Relaxed structures from a DFT study of the aqueous equilibrium [Co(NH2OH)(H2O)5]²⁺ + NH2OH ⇌ [Co(NH2OH)2(H2O)4]²⁺ + H2O; ligand, in any protonation state: hydroxylamine

They can include metastable forms and fragments. Learned potentials proposed many of the starting structures.

A dissolved species (1 Co, 14 H, 2 N and 6 O atoms, charge +2, quartet), relaxed in B3LYP-D4 in a continuum of water:
23
pbc="F F F"
Co 0.147 0.405 -0.005
N 1.715 -0.559 -1.126
O 1.872 -1.926 -0.761
H 2.628 -0.112 -0.998
H 1.527 -0.55 -2.135
N -1.09 -1.92 1.273
O 0.141 -1.295 1.128
H -1.618 -1.52 2.064
H -1.659 -1.801 0.414
O 0.196 2.122 -1.256
O -1.467 -0.485 -1.15
O -1.408 1.315 1.154
O 1.664 1.343 1.199
H -1.247 2.236 1.417
H 1.326 1.924 1.9
H 1.018 2.324 -1.733
H -2.242 0.072 -1.329
H -1.227 -0.882 -2.004
H -2.294 1.314 0.756
H 1.242 -2.01 0.001
H -0.517 2.208 -1.91
H -0.968 -2.928 1.451
H 2.263 0.725 1.65

A dissolved species (1 Co, 14 H, 2 N and 6 O atoms, charge +2, quartet), relaxed in B3LYP-D4 in a continuum of water:
23
pbc="F F F"
Co 0.017 0.186 -0.026
N -0.467 -0.54 1.94
O -1.151 0.442 2.703
H -1.06 -1.376 1.887
H 0.382 -0.804 2.454
N 0.64 -0.068 -2.806
O 0.329 0.906 -1.867
H -0.143 -0.731 -2.93
H 1.463 -0.621 -2.512
O 1.301 1.651 0.881
O 1.692 -1.154 -0.299
O -1.157 -1.426 -0.904
O -1.7 1.487 0.217
H 1.915 2.082 0.265
H -2.099 -1.422 -0.673
H 1.561 -2.08 -0.04
H -1.897 1.495 1.173
H 0.839 2.375 1.333
H -1.541 2.413 -0.026
H 2.519 -0.879 0.13
H -0.85 -2.328 -0.717
H 0.847 0.362 -3.719
H -1.441 0.03 3.537

A dissolved species (1 Co, 12 H, 2 N and 5 O atoms, charge +2, quartet), relaxed in B3LYP-D4 in a continuum of water:
20
pbc="F F F"
Co 0.225 -0.644 -0.365
N -1.251 0.812 -0.744
O -1.27 1.732 0.337
H -2.194 0.417 -0.845
H -1.043 1.334 -1.604
N 1.483 1.421 1.24
O 1.701 0.479 0.24
H 2.216 2.145 1.205
H 1.509 0.991 2.178
O -0.565 -2.539 -0.511
O 1.174 -0.969 -2.201
O -0.663 -0.769 1.643
H -1.097 0.047 1.945
H -0.017 -3.258 -0.866
H 1.563 -0.188 -2.627
H 0.655 -1.415 -2.891
H -1.025 -2.897 0.266
H -0.067 -1.029 2.364
H 0.559 1.881 1.121
H -1.894 2.448 0.117

A dissolved species (1 Co, 12 H, 2 N and 5 O atoms, charge +2, quartet), relaxed in B3LYP-D4 in a continuum of water:
20
pbc="F F F"
Co 0.322 0.061 0.116
N -0.864 -2.548 -0.105
O -0.812 -1.419 0.707
H -1.729 -2.563 -0.668
H -0.847 -3.404 0.47
N -1.116 2.239 -1.115
O -0.123 1.289 -1.329
H -1.982 1.99 -1.618
H -1.334 2.315 -0.103
O 2.027 0.435 1.2
O 1.398 -1.229 -1.244
O -0.776 1.344 1.524
H 2.718 -0.245 1.255
H -1.469 0.892 2.032
H 1.43 -0.943 -2.171
H 1.947 0.821 2.088
H -0.809 3.163 -1.455
H -0.242 1.824 2.178
H -0.055 -2.573 -0.755
H 2.314 -1.449 -1.005

A dissolved species (1 Co, 14 H, 2 N and 6 O atoms, charge +2, quartet), relaxed in B3LYP-D4 in a continuum of water:
23
pbc="F F F"
Co 0.026 -0.315 -0.301
N 0.818 2.241 0.902
O 0.013 1.72 -0.101
H 0.904 1.566 1.685
H 1.767 2.445 0.549
N -2.114 -0.178 -0.077
O -2.53 1.134 0.281
H -2.466 -0.803 0.655
H -2.62 -0.425 -0.934
O -0.032 -2.432 -0.493
O -0.259 -0.214 -2.432
O 2.156 -0.396 -0.533
O 0.415 -0.416 1.83
H 0.423 3.12 1.268
H -1.676 1.638 0.248
H 0.242 -2.948 0.282
H -0.854 -2.842 -0.807
H 0.554 -0.287 -2.958
H -0.686 0.602 -2.741
H 2.48 -1.086 -1.134
H 2.671 -0.507 0.283
H 1.115 -1.021 2.126
H -0.347 -0.596 2.404

A dissolved species (1 Co, 14 H, 2 N and 6 O atoms, charge +2, quartet), relaxed in B3LYP-D4 in a continuum of water:
23
pbc="F F F"
Co -0.016 0.439 0.019
N -1.026 -2.185 -0.829
O -0.258 -1.121 -1.282
H -2.025 -2.04 -1.043
H -0.929 -2.291 0.199
N 2.097 0.125 -0.269
O 2.368 -1.056 -1.014
H 2.594 0.024 0.622
H 2.551 0.899 -0.766
O -0.187 -1.009 1.624
O 0.316 2.036 1.385
O -2.128 0.728 0.247
O 0.043 1.905 -1.552
H -0.732 -3.065 -1.279
H 1.455 -1.361 -1.257
H 0.644 -1.31 2.027
H -0.771 -0.781 2.366
H 0.271 1.816 2.329
H 1.124 2.563 1.275
H -2.402 1.636 0.455
H -2.564 0.17 0.912
H -0.82 2.293 -1.771
H 0.397 1.584 -2.397

A dissolved species (1 Co, 14 H, 2 N and 6 O atoms, charge +2, quartet), relaxed in B3LYP-D4 in a continuum of water:
23
pbc="F F F"
Co 0.059 -0.283 -0.281
N 0.911 2.257 0.881
O 0.07 1.744 -0.098
H 1.862 2.409 0.51
H 0.558 3.162 1.225
N -2.078 -0.131 -0.04
O -2.479 1.185 0.325
H -2.433 -0.754 0.692
H -2.59 -0.369 -0.896
O -0.033 -2.393 -0.507
O -0.146 -0.106 -2.428
O 2.189 -0.383 -0.493
O 0.467 -0.394 1.845
H 0.978 1.602 1.682
H -1.622 1.683 0.284
H 0.309 -2.93 0.225
H -0.877 -2.8 -0.762
H -0.738 0.608 -2.716
H -0.482 -0.904 -2.869
H 2.499 -0.758 -1.333
H 2.67 -0.866 0.198
H -0.285 -0.604 2.422
H 1.19 -0.974 2.135

A dissolved species with 12 outer waters (1 Co, 38 H, 2 N and 18 O atoms, charge +2, quartet), relaxed in B3LYP-D4 in a continuum of water:
59
pbc="F F F"
Co -0.116 0.016 0.347
N 1.442 -0.989 -0.76
O 1.399 -2.4 -0.573
H 2.384 -0.68 -0.499
H 1.356 -0.838 -1.771
N -1.323 -2.399 1.617
O -0.101 -1.752 1.464
H -1.884 -1.925 2.37
H -1.851 -2.342 0.728
O 0.026 1.729 -0.873
O -1.706 -0.912 -0.783
O -1.69 1.019 1.452
O 1.332 0.947 1.656
H -1.341 1.86 1.822
H 0.917 1.7 2.134
H 0.891 1.842 -1.337
H -2.5 -0.33 -0.735
H -1.469 -0.943 -1.742
H -2.428 1.236 0.829
H 0.842 -2.475 0.249
H -0.678 1.848 -1.554
H -1.182 -3.389 1.862
H 1.64 0.293 2.329
O 2.51 1.827 -2.045
H 3.068 1.594 -1.255
H 2.862 2.663 -2.387
O -0.215 3.029 2.618
H -0.063 3.888 2.193
H -0.347 3.228 3.558
O -2.503 -0.673 3.452
H -3.468 -0.681 3.544
H -2.307 0.041 2.799
O 3.734 1.289 0.301
H 4.096 0.414 0.58
H 2.887 1.331 0.8
O -1.983 1.823 -2.732
H -1.737 0.965 -3.154
H -2.019 2.479 -3.444
O -3.501 1.147 -0.531
H -4.486 1.195 -0.563
H -3.156 1.548 -1.358
O 4.398 -1.175 1.389
H 4.33 -1.923 0.752
H 3.612 -1.271 1.968
O -1.038 -0.657 -3.415
H -0.074 -0.509 -3.589
H -1.359 -1.233 -4.124
O 2.047 -1.299 2.998
H 2.014 -1.474 3.95
H 1.209 -1.661 2.615
O 4.022 -3.229 -0.456
H 4.113 -4.112 -0.068
H 3.05 -3.067 -0.502
O 1.588 -0.056 -3.801
H 2.02 0.623 -3.228
H 2.289 -0.67 -4.066
O -6.25 1.267 -0.617
H -6.633 1.825 0.079
H -6.671 0.401 -0.492
